Relaxed structures: ZnO/Mg0.1875Cd0.25Zn0.5625O on ZnO(10−10)

Each layer is strained to the substrate's lattice, and an alloy is one quasirandom cell.

Bulk Mg0.1875Cd0.25Zn0.5625O, strained in its (10-10) plane (4 Cd, 3 Mg, 16 O and 9 Zn atoms), relaxed in r2SCAN+rVV10:
32
Lattice="10.428 0 0 0 6.456 0 0 -3.228 5.9467" pbc="T T T"
Zn 3.951 1.624 0.95
O 5.918 1.606 0.937
O 0.559 1.741 0.939
O 0.804 4.716 0.907
Cd 9.047 4.83 0.913
O 5.931 4.857 0.945
Mg 9.025 1.633 0.983
Zn 3.937 4.806 0.952
O 3.401 -0.008 1.855
Mg 1.397 3.198 1.944
Zn 6.507 0.015 1.983
O 8.307 3.117 1.957
O 3.367 3.209 2.009
Zn 6.37 3.228 2.024
Cd 1.222 0.02 2.074
O 8.505 0.107 2.087
Cd 3.901 -0.04 3.939
O 6.074 -0.019 3.91
O 0.968 3.233 3.886
O 5.8 3.259 3.937
Cd 9.2 3.276 3.882
Zn 9.004 -0.015 3.976
Mg 3.815 3.24 3.961
O 0.59 0.001 4.143
Zn 6.406 1.647 4.943
O 8.346 1.57 4.859
Zn 6.495 -1.639 4.972
Zn 1.34 1.62 4.998
O 3.22 -1.725 5.091
Zn 1.253 -1.619 5.062
O 8.452 -1.542 5.077
O 3.309 1.704 5.053

A superlattice of the two layers (8 Cd, 6 Mg, 64 O and 50 Zn atoms), relaxed in r2SCAN:
128
Lattice="10.428 0 0 0 6.456 0 0 0 23.0772" pbc="T T T"
O 0.646 1.596 0.912
Zn 3.891 1.593 0.926
O 5.867 1.609 0.856
Zn 9.093 1.634 0.941
O 5.859 4.842 0.861
O 0.653 4.857 0.92
Zn 3.886 4.863 0.927
Zn 9.102 4.831 0.962
Zn 1.285 3.223 1.836
O 3.262 3.226 1.839
Zn 6.491 3.226 1.812
Zn 6.493 6.452 1.823
Zn 1.289 0.001 1.871
O 3.26 0.001 1.894
O 8.467 0.008 1.859
O 8.463 3.228 1.894
O 0.664 3.218 3.711
Zn 3.89 3.22 3.709
O 5.865 3.219 3.691
Zn 9.112 3.224 3.738
O 0.65 6.441 3.729
Zn 3.902 6.444 3.746
O 5.876 6.44 3.701
Zn 9.1 6.439 3.716
Zn 1.291 1.601 4.648
Zn 6.494 1.605 4.64
O 8.468 1.601 4.632
O 3.266 1.609 4.661
Zn 1.288 4.829 4.661
O 3.265 4.827 4.669
Zn 6.496 4.823 4.654
O 8.472 4.834 4.662
O 0.66 1.597 6.513
Zn 3.895 1.596 6.524
O 5.868 1.598 6.513
Zn 9.111 1.597 6.477
O 0.655 4.839 6.528
Zn 3.896 4.836 6.534
O 5.871 4.829 6.529
Zn 9.103 4.828 6.525
O 8.469 0.004 7.416
Zn 1.286 3.213 7.44
O 8.47 3.194 7.416
O 3.261 3.214 7.454
Zn 6.498 3.207 7.467
O 3.262 6.448 7.481
Zn 6.494 6.446 7.475
Zn 1.286 6.451 7.471
O 5.852 0.015 9.344
Zn 9.113 0.025 9.263
O 0.652 3.223 9.299
Zn 3.891 3.203 9.308
O 5.862 3.193 9.339
Zn 9.103 3.179 9.273
O 0.667 0.005 9.352
Zn 3.88 0.021 9.355
O 8.388 4.836 10.023
Zn 1.336 4.823 10.228
Zn 1.257 1.638 10.308
O 3.243 1.631 10.303
Zn 6.507 1.604 10.31
O 8.488 1.591 10.287
O 3.318 4.821 10.271
Zn 6.437 4.831 10.272
Zn 3.954 1.654 12.137
O 0.571 1.775 12.14
O 0.809 4.708 12.097
Zn 3.946 4.796 12.139
Cd 9.058 4.839 12.065
O 5.919 1.603 12.2
Mg 9.048 1.618 12.163
O 5.941 4.85 12.199
O 3.393 0 12.995
O 8.327 3.118 13.107
Mg 1.409 3.215 13.148
Cd 1.213 0.027 13.24
Zn 6.527 0.011 13.21
O 3.373 3.22 13.223
O 8.528 0.101 13.277
Zn 6.39 3.221 13.259
O 0.96 3.25 15.076
Cd 9.195 3.284 15.054
Cd 3.894 6.432 15.087
O 6.07 6.442 15.124
Mg 3.833 3.245 15.167
O 5.814 3.258 15.155
Zn 9.029 6.45 15.178
O 0.611 0.016 15.32
Zn 6.429 1.645 16.146
O 8.373 1.58 16.069
Zn 1.342 1.641 16.185
O 3.314 1.707 16.234
Zn 6.505 4.825 16.171
Zn 1.27 4.852 16.243
O 3.237 4.749 16.263
O 8.466 4.919 16.273
O 0.807 1.517 18.04
Zn 3.943 1.595 18.084
O 5.944 1.634 18.086
Cd 9.051 1.622 18.089
O 5.92 4.837 18.069
Zn 3.951 4.866 18.075
Mg 9.049 4.877 18.125
O 0.576 4.981 18.064
O 3.412 3.235 18.995
Zn 6.528 3.253 19.103
O 8.331 6.345 19.121
Mg 1.399 6.447 19.057
O 3.366 6.45 19.128
Zn 6.391 6.451 19.139
Cd 1.233 3.269 19.222
O 8.527 3.373 19.256
O 0.932 0 20.975
O 5.823 0.003 21.047
O 6.103 3.235 21.023
Mg 3.838 0.001 21.064
Cd 3.926 3.229 21.088
Cd 9.171 6.455 21.082
Zn 9.019 3.256 21.156
O 0.599 3.232 21.294
Zn 1.287 1.588 22.133
Zn 6.486 1.588 22.052
Zn 1.288 4.874 22.142
Zn 6.484 4.876 22.06
O 3.247 1.494 22.16
O 8.439 1.702 22.183
O 8.431 4.779 22.222
O 3.247 4.964 22.161
